Relaxed point defects in MgSiAsP (I212121)

Each is one defect in a periodic cell, named by the atoms that it adds and removes. Nearby atoms may have rearranged, and its site needn't be the most stable one. Unless it was free, the lattice is the bulk crystal's, which may come from another functional.

As in place of one Mg atom (As13Mg11P12Si12, charge +2, atomic moments summing to 0.5 μB), relaxed in r2SCAN:
48
Lattice="-2.8903 -8.781 -5.2174 2.8903 -8.781 5.2174 -11.5613 0 0" pbc="T T T"
Si -11.583 -10.232 -4.024
Mg -8.676 -7.32 -4.01
As -2.886 -7.322 -4.046
Si -5.797 -10.266 -3.897
As -4.521 -11.723 -2.598
As -10.34 -11.634 -2.585
As -12.886 -8.765 -2.594
As -7.041 -8.77 -2.613
As -4.444 -5.892 -2.602
As -10.312 -5.847 -2.622
Si -11.592 -13.167 -1.302
Si -5.788 -13.174 -1.258
Si -11.583 -7.24 -1.251
Mg -2.957 -10.279 -1.165
Mg -8.659 -10.22 -1.201
Si -5.763 -7.384 -1.241
Mg -8.669 -4.413 -1.223
Mg -2.831 -4.356 -1.171
P -4.336 -14.383 -0.016
P -10.072 -14.322 -0.017
P -7.234 -11.975 -0.007
P -1.424 -11.981 -0.014
P -10.134 -8.49 -0.039
P -7.187 -6.111 -0.027
P -1.462 -6.107 0.032
P -10.127 -2.654 -0.031
P -4.321 -2.645 0
P -7.221 -0.271 -0.02
P -1.479 -0.262 0.001
P -4.333 -8.535 0.05
Si -2.862 -13.198 1.191
Mg 0 -10.22 1.195
Si -8.651 -7.313 1.215
Mg -5.799 -4.352 1.235
Mg 0.005 -4.381 1.219
Si -8.649 -13.112 1.316
Mg -5.755 -10.305 1.261
Si -2.899 -7.311 1.288
As -4.075 -11.794 2.628
As -9.951 -11.656 2.619
As -7.4 -8.773 2.573
As -1.638 -8.79 2.601
As -9.909 -5.86 2.566
As -4.158 -5.83 2.61
Si -2.877 -10.25 3.945
Si -8.639 -10.211 3.932
Mg -0.015 -7.289 3.939
Mg -5.757 -7.337 3.961

Mg in place of one P atom (As12Mg13P11Si12, charge +1), loosely relaxed in r2SCAN:
48
Lattice="-2.8903 -8.781 -5.2174 2.8903 -8.781 5.2174 -11.5613 0 0" pbc="T T T"
Si -11.599 -10.172 -3.935
Si -5.792 -10.198 -3.9
Mg -3.057 -7.36 -3.941
Mg -8.674 -7.242 -3.879
As -10.421 -11.719 -2.61
As -4.509 -11.656 -2.579
As -12.828 -8.664 -2.614
As -4.572 -5.795 -2.561
As -7.069 -8.784 -2.533
As -10.188 -5.802 -2.363
Si -11.692 -13.3 -1.334
Mg -2.866 -4.331 -1.279
Si -5.769 -13.095 -1.202
Mg -8.749 -10.312 -1.213
Mg -2.864 -10.215 -1.156
Si -11.53 -7.299 -1.2
Si -5.815 -7.309 -1.205
Mg -8.622 -4.309 -1.021
Mg -9.497 -14.737 -0.848
P -4.365 -14.329 0.046
P -7.286 -12.01 0.032
P -1.454 -12.003 0.023
P -1.503 -6.095 -0.037
P -4.275 -2.657 0.026
P -10.137 -2.547 0.009
P -1.527 -0.236 -0.039
P -10.138 -8.562 0.054
P -4.397 -8.507 0.136
P -7.212 -6.113 0.078
P -7.161 -0.236 0.083
Mg -0.103 -4.28 1.073
Mg -5.824 -4.293 1.197
Si -8.606 -13.381 1.319
Si -2.938 -13.11 1.289
Mg -5.996 -10.302 1.253
Mg -0.021 -10.295 1.267
Si -8.742 -7.263 1.269
Si -2.901 -7.233 1.26
As -10.127 -5.787 2.419
As -9.841 -11.723 2.557
As -1.682 -8.741 2.628
As -4.188 -11.631 2.683
As -4.22 -5.74 2.669
As -7.451 -8.495 2.846
Mg -4.849 -8.277 2.999
Si -8.688 -10.19 3.965
Mg -0.047 -7.238 3.961
Si -2.852 -10.249 4.051

Mg in place of one P atom (As12Mg13P11Si12, charge +3), loosely relaxed in r2SCAN:
48
Lattice="-2.8903 -8.781 -5.2174 2.8903 -8.781 5.2174 -11.5613 0 0" pbc="T T T"
Mg -2.988 -7.345 -4.053
Mg -8.609 -7.373 -4.03
Si -11.623 -10.24 -3.918
Si -5.814 -10.24 -3.905
As -10.379 -11.73 -2.553
As -12.87 -8.706 -2.619
As -10.269 -5.989 -2.556
As -4.546 -5.851 -2.615
As -4.529 -11.637 -2.521
As -7.073 -8.81 -2.543
Si -5.821 -7.306 -1.255
Si -11.659 -13.237 -1.218
Si -5.715 -13.17 -1.23
Mg -8.807 -10.189 -1.212
Si -11.631 -7.332 -1.164
Mg -2.913 -4.416 -1.235
Mg -8.679 -4.344 -1.175
Mg -2.888 -10.193 -1.114
Mg -9.136 -14.042 -0.919
P -7.364 -12.079 -0.073
P -4.341 -14.371 0.039
P -7.277 -6.114 -0.003
P -1.48 -6.067 0.042
P -4.288 -2.674 -0.025
P -10.152 -2.64 0.025
P -1.52 -0.266 0.002
P -1.454 -11.984 0.069
P -10.183 -8.51 0.079
P -4.421 -8.47 0.118
P -7.197 -0.334 0.069
Mg -5.956 -10.298 1.148
Mg -5.866 -4.29 1.092
Si -2.921 -13.153 1.293
Mg -0.056 -10.238 1.279
Si -8.723 -7.28 1.283
Si -2.914 -7.275 1.263
Mg -0.055 -4.324 1.274
Si -8.344 -12.989 1.688
As -4.213 -11.682 2.596
As -10.014 -5.842 2.586
As -4.191 -5.709 2.599
As -9.926 -11.674 2.668
As -1.727 -8.75 2.657
As -7.47 -8.704 2.678
Mg -5.017 -8.145 3.123
Si -2.905 -10.305 3.998
Si -8.685 -10.196 4.031
Mg -0.035 -7.31 3.982

Mg in place of one P atom (As12Mg13P11Si12, charge +5), loosely relaxed in r2SCAN:
48
Lattice="-2.8903 -8.781 -5.2174 2.8903 -8.781 5.2174 -11.5613 0 0" pbc="T T T"
Si -11.622 -10.218 -4.002
Mg -8.567 -7.411 -4.035
Si -5.806 -10.28 -3.895
Mg -3.101 -7.609 -3.763
As -10.427 -6.111 -2.751
As -10.336 -11.728 -2.589
As -4.532 -5.848 -2.579
As -4.483 -11.625 -2.49
As -12.83 -8.859 -2.505
As -7.048 -8.833 -2.548
Si -12.026 -12.917 -1.537
Si -5.826 -7.309 -1.261
Mg -8.753 -4.419 -1.332
Mg -9.039 -13.644 -1.22
Si -5.693 -13.149 -1.227
Mg -8.777 -10.14 -1.17
Mg -2.878 -4.434 -1.19
Si -11.626 -7.358 -1.145
Mg -2.932 -10.195 -0.969
P -7.322 -6.109 -0.081
P -4.351 -14.384 0.035
P -7.346 -12.059 -0.05
P -10.133 -2.687 0.001
P -4.281 -2.681 -0.042
P -1.532 -0.306 0.014
P -10.161 -8.492 0.103
P -1.437 -6.086 0.071
P -7.165 -0.349 0.051
P -1.417 -11.989 0.169
P -4.441 -8.427 0.151
Mg -5.864 -4.331 0.921
Mg -5.932 -10.256 1.196
Si -2.942 -13.214 1.308
Mg -0.003 -10.179 1.336
Si -8.654 -7.299 1.251
Si -2.893 -7.279 1.274
Mg -0.043 -4.33 1.311
Si -8.269 -12.924 1.762
As -4.139 -5.642 2.533
As -4.208 -11.712 2.571
As -9.915 -11.683 2.702
As -1.738 -8.756 2.668
As -7.457 -8.698 2.711
As -9.966 -5.964 2.689
Mg -5.061 -7.996 3.215
Si -2.904 -10.333 3.968
Si -8.683 -10.202 4.046
Mg -0.088 -7.369 4.07

Mg in place of one P atom (As12Mg13P11Si12, charge -1), loosely relaxed in r2SCAN:
48
Lattice="-2.8903 -8.781 -5.2174 2.8903 -8.781 5.2174 -11.5613 0 0" pbc="T T T"
Si -11.527 -10.145 -4.044
Mg -2.955 -7.627 -4.044
Mg -8.695 -7.336 -3.998
Si -5.795 -10.282 -3.944
As -10.34 -11.701 -2.753
As -4.448 -11.696 -2.631
As -12.799 -8.835 -2.555
As -7.037 -8.806 -2.617
As -4.461 -5.954 -2.623
As -10.175 -5.858 -2.444
Si -11.463 -13.39 -1.565
Mg -8.665 -10.354 -1.263
Si -5.722 -13.1 -1.243
Si -5.793 -7.368 -1.209
Si -11.569 -7.319 -1.25
Mg -2.899 -4.37 -1.172
Mg -2.832 -10.289 -1.121
Mg -8.569 -4.366 -1.104
Mg -9.268 -15.336 -0.822
P -1.313 -12.145 -0.063
P -10.091 -2.577 -0.057
P -1.569 -0.347 -0.095
P -4.327 -14.364 0.02
P -10.116 -8.593 -0.048
P -7.216 -6.187 0.05
P -1.496 -6.138 0.012
P -4.386 -2.664 0.019
P -7.06 -11.846 0.072
P -4.314 -8.534 0.052
Mg -11.013 -13.68 0.97
Mg -0.032 -4.319 1.028
Si -8.405 -13.315 1.156
Mg 0.029 -10.302 1.197
Si -8.735 -7.359 1.231
Mg -5.769 -4.437 1.24
Si -2.824 -13.224 1.251
Si -2.937 -7.29 1.335
Mg -5.749 -10.112 1.434
As -10.08 -5.848 2.384
As -9.808 -11.802 2.541
As -4.076 -11.733 2.621
As -1.62 -8.799 2.577
As -7.42 -8.565 2.77
As -4.203 -5.828 2.775
Si -8.667 -10.202 3.92
Si -2.913 -10.187 3.976
Mg -0.008 -7.273 3.951
P -4.43 -8.89 5.067

Mg in place of one P atom (As12Mg13P11Si12, charge -3), loosely relaxed in r2SCAN:
48
Lattice="-2.8903 -8.781 -5.2174 2.8903 -8.781 5.2174 -11.5613 0 0" pbc="T T T"
P -4.431 -8.935 -5.107
Si -11.532 -10.175 -4.025
Mg -8.728 -7.252 -4.008
Mg -2.847 -7.346 -4.042
Si -5.808 -10.213 -3.897
As -10.425 -11.732 -2.682
As -4.419 -11.711 -2.705
As -12.783 -8.796 -2.595
As -7.102 -8.792 -2.57
As -4.469 -5.883 -2.583
As -10.2 -5.871 -2.444
Si -11.587 -13.367 -1.412
Si -5.696 -13.123 -1.293
Mg -8.694 -10.409 -1.211
Mg -2.85 -10.261 -1.186
Si -11.506 -7.358 -1.249
Si -5.842 -7.324 -1.197
Mg -8.643 -4.346 -1.123
Mg -2.913 -4.317 -1.139
Mg -8.704 -15.847 -1.008
P -1.492 -6.198 -0.073
P -10.113 -2.494 -0.094
P -7.221 -0.193 -0.076
P -4.302 -14.345 0.021
P -7.144 -12.06 0.01
P -1.351 -12.018 -0.002
P -10.12 -8.623 0.03
P -4.396 -8.582 0.039
P -7.266 -6.15 0.083
P -4.392 -2.634 0.076
Si -8.26 -13.927 0.721
Mg -0.051 -4.309 0.868
Mg -10.715 -13.409 0.959
Si -2.939 -7.319 1.22
Si -2.819 -13.177 1.26
Si -8.776 -7.305 1.281
Mg -5.816 -4.396 1.257
Mg 0.036 -10.272 1.394
Mg -5.891 -10.238 1.353
As -10.151 -5.787 2.407
As -4.127 -11.732 2.624
As -1.677 -8.762 2.608
As -4.112 -5.825 2.588
As -7.478 -8.604 2.745
As -9.85 -11.685 2.757
Si -2.908 -10.234 3.973
Si -8.807 -10.089 4.015
Mg -0.023 -7.264 3.976

Mg in place of one P atom (As12Mg13P11Si12, charge +2, atomic moments summing to 0.5 μB), loosely relaxed in r2SCAN:
48
Lattice="-2.8903 -8.781 -5.2174 2.8903 -8.781 5.2174 -11.5613 0 0" pbc="T T T"
Si -11.611 -10.199 -3.94
Si -5.793 -10.219 -3.889
Mg -3.078 -7.434 -3.89
Mg -8.674 -7.276 -3.918
As -10.38 -11.696 -2.596
As -12.828 -8.705 -2.586
As -4.557 -5.794 -2.565
As -4.518 -11.655 -2.54
As -7.061 -8.774 -2.546
As -10.252 -5.832 -2.473
Si -11.707 -13.181 -1.332
Mg -2.851 -4.331 -1.268
Si -5.775 -13.112 -1.202
Mg -8.744 -10.253 -1.209
Si -11.547 -7.293 -1.204
Si -5.816 -7.292 -1.219
Mg -2.885 -10.204 -1.122
Mg -8.66 -4.321 -1.137
Mg -9.465 -14.78 -0.932
P -7.305 -12 -0.004
P -7.242 -6.085 0.034
P -1.467 -6.069 -0.002
P -4.273 -2.67 0.026
P -10.139 -2.598 0.013
P -1.523 -0.273 -0.031
P -4.369 -14.334 0.052
P -1.447 -11.982 0.064
P -10.137 -8.522 0.058
P -4.397 -8.472 0.134
P -7.173 -0.272 0.081
Mg -5.986 -10.297 1.218
Mg -5.825 -4.301 1.176
Mg -0.074 -4.288 1.184
Si -8.639 -13.287 1.299
Si -2.94 -13.126 1.294
Mg -0.027 -10.232 1.273
Si -8.714 -7.256 1.269
Si -2.895 -7.22 1.267
As -9.87 -11.682 2.55
As -10.071 -5.827 2.526
As -1.692 -8.728 2.649
As -4.184 -11.628 2.652
As -4.228 -5.747 2.671
As -7.429 -8.513 2.835
Mg -4.813 -8.313 2.981
Si -2.854 -10.272 4.049
Si -8.672 -10.204 3.976
Mg -0.056 -7.269 4.018

Mg in place of one P atom (As12Mg13P11Si12, charge +4, atomic moments summing to 0.4 μB), loosely relaxed in r2SCAN:
48
Lattice="-2.8903 -8.781 -5.2174 2.8903 -8.781 5.2174 -11.5613 0 0" pbc="T T T"
Si -11.61 -10.233 -3.975
Mg -8.596 -7.388 -4.034
Si -5.819 -10.258 -3.909
Mg -3.08 -7.518 -3.852
As -10.341 -11.712 -2.596
As -12.818 -8.782 -2.569
As -10.337 -6.042 -2.627
As -4.554 -5.836 -2.589
As -4.529 -11.637 -2.511
As -7.052 -8.811 -2.55
Si -11.795 -13.094 -1.363
Si -5.707 -13.163 -1.214
Mg -8.787 -10.157 -1.202
Si -5.826 -7.304 -1.244
Mg -8.698 -4.378 -1.233
Mg -2.888 -4.42 -1.219
Mg -9.123 -13.819 -1.098
Mg -2.911 -10.19 -1.081
Si -11.632 -7.345 -1.136
P -7.368 -12.065 -0.054
P -4.345 -14.384 0.039
P -7.294 -6.108 -0.029
P -10.143 -2.671 0.02
P -4.284 -2.689 -0.036
P -7.179 -0.328 0.048
P -1.537 -0.285 -0.001
P -1.445 -11.97 0.096
P -10.168 -8.509 0.092
P -4.433 -8.472 0.13
P -1.47 -6.073 0.061
Mg -5.844 -4.321 1.017
Mg -5.947 -10.285 1.184
Si -2.931 -13.175 1.287
Mg -0.034 -10.216 1.301
Si -8.688 -7.292 1.27
Si -2.911 -7.287 1.258
Mg -0.065 -4.317 1.282
Si -8.285 -12.946 1.743
As -4.2 -11.697 2.591
As -10.007 -5.891 2.609
As -4.16 -5.688 2.585
As -9.908 -11.673 2.686
As -1.742 -8.757 2.656
As -7.47 -8.697 2.707
Mg -5.029 -8.088 3.15
Si -2.902 -10.32 3.994
Mg -0.07 -7.335 4.012
Si -8.679 -10.197 4.051

Mg in place of one P atom (As12Mg13P11Si12, charge -2, atomic moments summing to 0.3 μB), loosely relaxed in r2SCAN:
48
Lattice="-2.8903 -8.781 -5.2174 2.8903 -8.781 5.2174 -11.5613 0 0" pbc="T T T"
P -4.424 -8.911 -5.105
Si -11.531 -10.205 -4.012
Mg -8.692 -7.277 -3.978
Si -5.806 -10.203 -3.899
Mg -2.888 -7.357 -3.931
As -10.404 -11.741 -2.661
As -4.453 -11.716 -2.698
As -12.753 -8.786 -2.606
As -4.501 -5.811 -2.571
As -7.095 -8.8 -2.547
As -10.186 -5.889 -2.441
Si -11.658 -13.311 -1.427
Si -5.732 -13.138 -1.298
Mg -8.692 -10.408 -1.181
Mg -2.885 -10.231 -1.224
Si -11.481 -7.37 -1.234
Si -5.822 -7.324 -1.213
Mg -8.662 -4.326 -1.133
Mg -2.859 -4.295 -1.147
P -1.49 -6.213 -0.092
P -10.132 -2.5 -0.072
P -4.317 -14.349 0.003
P -7.216 -12.134 0.024
P -1.412 -11.96 -0.018
P -4.41 -8.582 0.036
P -7.244 -6.123 0.046
P -7.183 -0.237 -0.028
P -10.099 -8.621 0.054
P -4.357 -2.629 0.057
Si -8.337 -14.012 0.76
Mg -0.071 -4.321 0.882
Mg -10.792 -13.339 0.955
Si -2.873 -13.142 1.243
Si -2.926 -7.339 1.21
Mg -5.797 -4.386 1.236
Mg -5.939 -10.269 1.33
Si -8.729 -7.296 1.273
Mg 0.058 -10.263 1.418
As -10.138 -5.793 2.378
As -4.149 -11.706 2.618
As -1.672 -8.765 2.611
As -4.105 -5.831 2.552
As -9.756 -11.7 2.717
As -7.449 -8.591 2.762
Si -2.894 -10.244 3.967
Si -8.795 -10.068 4.02
Mg -0.024 -7.257 3.955
Mg -5.677 -7.14 4.168

Mg in place of one As atom (As11Mg13P12Si12, charge +1), loosely relaxed in r2SCAN:
48
Lattice="-2.8903 -8.781 -5.2174 2.8903 -8.781 5.2174 -11.5613 0 0" pbc="T T T"
Si -11.783 -10.156 -4.308
Mg -8.685 -7.385 -4.064
Si -5.739 -10.211 -3.906
Mg -2.524 -7.59 -3.899
As -10.423 -11.558 -2.673
As -10.449 -6.034 -2.719
As -4.373 -5.96 -2.671
As -7.032 -8.758 -2.595
As -4.459 -11.649 -2.539
Mg -12.353 -9.812 -1.802
Mg -8.657 -4.534 -1.546
Si -11.512 -13.192 -1.343
Si -5.763 -7.277 -1.272
Si -5.746 -13.147 -1.244
Mg -8.685 -10.218 -1.207
Si -11.746 -7.345 -1.178
Mg -2.886 -4.398 -1.216
Mg -3.505 -10.721 -0.331
P -10.077 -2.795 -0.33
P -7.209 -0.311 -0.128
P -10.101 -14.378 -0.012
P -4.292 -14.362 0.022
P -7.206 -11.954 0.027
P -1.285 -11.93 -0.019
P -10.106 -8.43 -0.014
P -7.2 -6.024 -0.045
P -4.275 -2.639 0.003
P -4.346 -8.421 0.078
P -1.449 -6.016 0.111
P -1.327 -0.298 0.082
Si -8.669 -13.187 1.237
Si -2.743 -13.232 1.221
Si -8.662 -7.225 1.231
Mg -5.798 -4.282 1.223
Mg 0.05 -4.281 1.19
Mg 0.093 -10.131 1.328
Si -2.886 -7.222 1.328
Mg -5.926 -10.156 1.371
As -4.01 -11.692 2.458
As -9.953 -11.738 2.564
As -1.593 -8.696 2.643
As -9.962 -5.805 2.579
As -4.168 -5.762 2.637
As -7.488 -8.666 2.67
Si -8.709 -10.282 3.881
Si -2.807 -10.242 3.907
Mg -5.729 -7.285 3.995
Mg 0.116 -7.319 4.081

Mg in place of one As atom (As11Mg13P12Si12, charge +3), relaxed in r2SCAN:
48
Lattice="-2.8903 -8.781 -5.2174 2.8903 -8.781 5.2174 -11.5613 0 0" pbc="T T T"
P -4.111 -9.074 -4.977
Si -11.525 -10.275 -4.051
Mg -8.667 -7.303 -4.008
Si -5.755 -10.23 -3.888
As -4.433 -11.699 -2.6
As -10.29 -11.598 -2.626
Mg -2.496 -8.916 -2.562
As -7.041 -8.77 -2.607
As -10.359 -5.89 -2.647
As -4.422 -5.895 -2.552
Si -5.709 -13.207 -1.261
Si -11.474 -13.109 -1.334
Si -11.624 -7.354 -1.327
Si -5.773 -7.34 -1.283
Mg -8.59 -4.469 -1.331
Mg -8.619 -10.24 -1.168
Mg -2.82 -4.349 -1.194
Mg -3.475 -10.937 -0.309
P -4.15 -8.507 -0.184
P -9.949 -14.246 -0.116
P -10.122 -8.5 -0.06
P -4.257 -14.389 0.031
P -7.12 -11.956 -0.001
P -7.163 -6.115 0.026
P -1.404 -6.11 -0.015
P -10.065 -2.708 -0.039
P -4.284 -2.609 -0.003
P -7.228 -0.229 -0.025
P -1.296 -12.026 0.075
Mg -0.446 -15.463 0.436
Mg 0.067 -10.205 1.221
Si -8.681 -7.302 1.229
Si -2.815 -7.295 1.238
Mg 0.078 -4.439 1.244
Mg -5.73 -4.337 1.222
Si -2.774 -13.244 1.31
Si -8.606 -13.089 1.27
Mg -5.843 -10.143 1.269
As -4.077 -11.681 2.525
As -9.895 -11.657 2.619
As -1.612 -8.794 2.586
As -7.42 -8.709 2.633
As -4.086 -5.831 2.559
As -9.89 -5.894 2.712
Si -2.863 -10.224 3.947
Mg -5.71 -7.27 3.945
Si -8.606 -10.25 3.958
Mg -0.033 -7.426 4.038

Mg in place of one As atom (As11Mg13P12Si12, charge +5), loosely relaxed in r2SCAN:
48
Lattice="-2.8903 -8.781 -5.2174 2.8903 -8.781 5.2174 -11.5613 0 0" pbc="T T T"
Mg -8.564 -7.341 -4.061
Si -5.755 -10.223 -3.964
Mg -3.034 -7.159 -3.928
As -10.369 -5.949 -2.758
As -4.595 -11.847 -2.749
As -10.249 -11.757 -2.602
As -6.973 -8.74 -2.633
As -4.584 -5.684 -2.576
Mg -11.723 -9.966 -1.415
Mg -8.619 -4.463 -1.444
Si -11.57 -13.266 -1.294
Si -5.838 -13.212 -1.309
Si -5.792 -7.247 -1.295
Mg -8.527 -10.199 -1.248
Mg -2.935 -4.241 -1.221
Mg -3.362 -10.609 -0.951
Si -11.354 -6.928 -0.953
P -1.653 -6.199 -0.17
P -4.302 -8.464 -0.108
P -10.171 -2.743 -0.066
P -4.323 -14.285 -0.019
P -7.233 -11.981 -0.028
P -1.314 -11.871 -0.023
P -7.275 -6.101 -0.041
P -4.363 -2.565 0.002
P -7.274 -0.263 0.016
P -10.136 -14.383 0.057
P -10.175 -8.521 0.052
P -1.321 -0.262 0.109
Si -8.444 -1.876 0.878
Mg -5.853 -10.159 1.127
Mg -5.667 -4.452 1.076
Mg -0.049 -4.503 1.121
Si -8.699 -13.113 1.234
Si -2.936 -13.055 1.24
Si -2.937 -7.356 1.313
Si -8.613 -7.28 1.318
Mg -0.014 -10.222 1.582
As -4.182 -11.56 2.517
As -7.376 -8.749 2.593
As -9.988 -5.879 2.587
As -4.213 -5.903 2.611
As -9.858 -11.701 2.681
As -1.645 -8.665 2.73
Si -8.628 -10.176 3.928
Si -2.904 -10.202 3.929
Mg -5.822 -7.301 4.026
Mg 0.063 -7.299 4.156

Mg in place of one As atom (As11Mg13P12Si12, charge -1), loosely relaxed in r2SCAN:
48
Lattice="-2.8903 -8.781 -5.2174 2.8903 -8.781 5.2174 -11.5613 0 0" pbc="T T T"
Si -11.564 -10.427 -3.986
Si -5.798 -10.288 -3.958
Mg -8.706 -7.384 -4.002
Mg -3.194 -7.431 -3.938
Mg -12.188 -8.077 -3.313
As -10.239 -11.8 -2.601
As -7.04 -8.783 -2.605
As -10.523 -6.119 -2.574
As -4.578 -5.737 -2.643
As -4.471 -11.527 -2.447
Mg -2.486 -9.584 -1.595
Mg -8.74 -4.545 -1.36
Si -5.791 -7.26 -1.289
Si -11.535 -13.177 -1.221
Si -5.771 -13.115 -1.229
Mg -8.705 -10.251 -1.187
Mg -2.841 -4.452 -1.187
Si -11.809 -7.53 -0.844
P -1.487 -11.864 -0.167
P -4.271 -8.419 -0.07
P -10.124 -2.827 -0.087
P -1.541 -0.356 -0.115
P -4.362 -14.358 0.023
P -7.245 -6.121 0
P -4.339 -2.721 -0.007
P -7.206 -0.392 0.009
P -10.205 -14.458 0.095
P -7.261 -12.016 0.062
P -10.053 -8.502 0.143
P -1.439 -6.008 0.281
Mg -5.725 -10.207 1.099
Si -2.91 -13.062 1.181
Mg -0.006 -10.271 1.192
Mg -5.771 -4.439 1.199
Si -8.716 -13.265 1.297
Si -2.944 -7.262 1.347
Si -8.6 -7.329 1.359
Mg 0.032 -4.297 1.441
As -9.948 -11.753 2.592
As -4.206 -11.701 2.575
As -7.343 -8.836 2.641
As -1.657 -8.802 2.573
As -9.885 -5.883 2.683
As -4.178 -5.819 2.703
Si -8.66 -10.319 3.944
Si -2.877 -10.286 3.92
Mg -5.768 -7.355 4.032
Mg -0.051 -7.327 3.96

Mg in place of one As atom (As11Mg13P12Si12, charge -3, atomic moments summing to 0.6 μB), relaxed in r2SCAN:
48
Lattice="-2.8903 -8.781 -5.2174 2.8903 -8.781 5.2174 -11.5613 0 0" pbc="T T T"
Si -12.187 -9.513 -4.585
Si -5.749 -10.255 -3.953
Mg -8.766 -7.331 -3.944
Mg -2.383 -7.751 -3.597
As -4.408 -6.003 -2.673
As -7.034 -8.8 -2.581
As -10.287 -11.835 -2.539
As -4.537 -11.687 -2.516
As -10.39 -5.823 -2.528
Mg -11.775 -9.797 -2.125
Si -11.895 -7.273 -1.319
Mg -8.644 -4.374 -1.253
Si -11.46 -13.251 -1.169
Si -5.79 -13.195 -1.199
Mg -8.673 -10.322 -1.186
Mg -2.937 -10.108 -1.234
Si -5.753 -7.302 -1.247
Mg -2.886 -4.424 -1.247
P -10.158 -2.623 -0.213
P -1.485 -12.018 -0.075
P -10.211 -8.415 -0.141
P -7.16 -0.269 -0.079
P -7.181 -6.073 -0.011
P -4.29 -2.687 0
P -4.35 -14.422 0.055
P -7.178 -11.965 0.08
P -4.333 -8.468 0.092
P -1.358 -0.264 0.088
P -10.157 -14.471 0.197
P -1.45 -5.974 0.181
Mg -0.075 -10.182 1.049
Si -8.678 -7.301 1.175
Si -2.817 -13.258 1.264
Si -8.68 -13.171 1.268
Mg -5.726 -10.253 1.3
Mg -5.744 -4.373 1.288
Mg 0.106 -4.258 1.3
Si -2.884 -7.253 1.352
As -10.053 -11.682 2.475
As -7.482 -8.799 2.507
As -4.044 -11.743 2.609
As -1.564 -8.753 2.616
As -9.875 -5.86 2.631
As -4.206 -5.885 2.734
Si -8.775 -10.267 3.845
Si -2.827 -10.23 3.95
Mg -5.932 -7.419 4.094
Mg 0.087 -7.325 4.074

Mg in place of one As atom (As11Mg13P12Si12, charge +2, atomic moments summing to 0.5 μB), relaxed in r2SCAN:
48
Lattice="-2.8903 -8.781 -5.2174 2.8903 -8.781 5.2174 -11.5613 0 0" pbc="T T T"
P -4.102 -9.107 -4.98
Si -11.671 -10.228 -4.031
Mg -8.701 -7.346 -4.021
Si -5.746 -10.238 -3.871
As -10.327 -11.595 -2.676
As -10.382 -5.926 -2.666
As -7.042 -8.774 -2.604
Mg -2.195 -8.837 -2.598
As -4.412 -5.902 -2.576
As -4.441 -11.69 -2.543
Mg -8.603 -4.506 -1.393
Si -11.453 -13.108 -1.346
Si -11.684 -7.32 -1.272
Si -5.763 -7.338 -1.289
Si -5.724 -13.201 -1.243
Mg -8.667 -10.248 -1.197
Mg -2.811 -4.363 -1.191
Mg -3.419 -10.859 -0.31
P -4.128 -8.461 -0.168
P -9.952 -14.255 -0.113
P -10.123 -8.471 -0.06
P -10.041 -2.777 -0.127
P -4.275 -14.403 0.039
P -7.142 -11.946 0.007
P -7.158 -6.111 0.013
P -4.267 -2.624 0
P -7.247 -0.282 -0.025
P -1.289 -12.037 0.059
P -1.378 -6.032 0.085
Mg -0.457 -15.488 0.393
Mg 0.063 -10.189 1.197
Si -8.675 -7.303 1.234
Mg -5.749 -4.328 1.232
Si -2.77 -13.247 1.288
Si -8.61 -13.104 1.275
Mg -5.836 -10.132 1.256
Si -2.818 -7.248 1.273
Mg 0.11 -4.37 1.3
As -4.068 -11.69 2.501
As -9.92 -11.665 2.589
As -1.625 -8.802 2.584
As -7.425 -8.723 2.639
As -4.121 -5.826 2.599
As -9.888 -5.905 2.733
Si -8.612 -10.295 3.95
Si -2.869 -10.24 3.958
Mg -0.041 -7.451 4.043
Mg -5.711 -7.306 3.977

Mg in place of one As atom (As11Mg13P12Si12, charge +4, atomic moments summing to 0.4 μB), loosely relaxed in r2SCAN:
48
Lattice="-2.8903 -8.781 -5.2174 2.8903 -8.781 5.2174 -11.5613 0 0" pbc="T T T"
Si -5.766 -10.223 -3.965
Mg -8.596 -7.332 -4.049
Mg -2.954 -7.231 -3.892
As -4.598 -11.831 -2.737
As -10.359 -5.918 -2.722
As -10.249 -11.764 -2.6
As -6.993 -8.751 -2.624
As -4.56 -5.727 -2.599
Mg -11.784 -9.883 -1.53
Mg -8.609 -4.451 -1.403
Si -11.562 -13.256 -1.282
Si -5.831 -13.21 -1.297
Si -5.789 -7.26 -1.296
Mg -8.565 -10.211 -1.228
Mg -2.934 -4.274 -1.222
Si -11.465 -7.061 -1.071
Mg -3.317 -10.558 -1
P -4.307 -8.47 -0.087
P -1.593 -6.121 -0.074
P -10.143 -2.755 -0.105
P -4.318 -14.298 -0.012
P -7.229 -11.981 -0.02
P -1.324 -11.868 -0.037
P -10.173 -8.513 0.035
P -7.259 -6.106 -0.034
P -4.362 -2.576 -0.006
P -7.263 -0.261 0.02
P -10.129 -14.393 0.054
P -1.327 -0.265 0.105
Si -8.542 -1.759 0.989
Mg -0.005 -4.463 1.145
Mg -5.692 -4.431 1.102
Si -8.694 -13.126 1.235
Si -2.908 -13.065 1.228
Mg -5.835 -10.183 1.155
Si -8.629 -7.285 1.3
Si -2.921 -7.338 1.297
Mg -0.007 -10.206 1.52
As -4.157 -11.594 2.533
As -7.398 -8.763 2.591
As -9.975 -5.875 2.596
As -4.205 -5.891 2.606
As -9.883 -11.705 2.659
As -1.645 -8.671 2.72
Si -8.643 -10.206 3.933
Si -2.907 -10.202 3.934
Mg -5.812 -7.311 4.013
Mg 0.071 -7.299 4.145
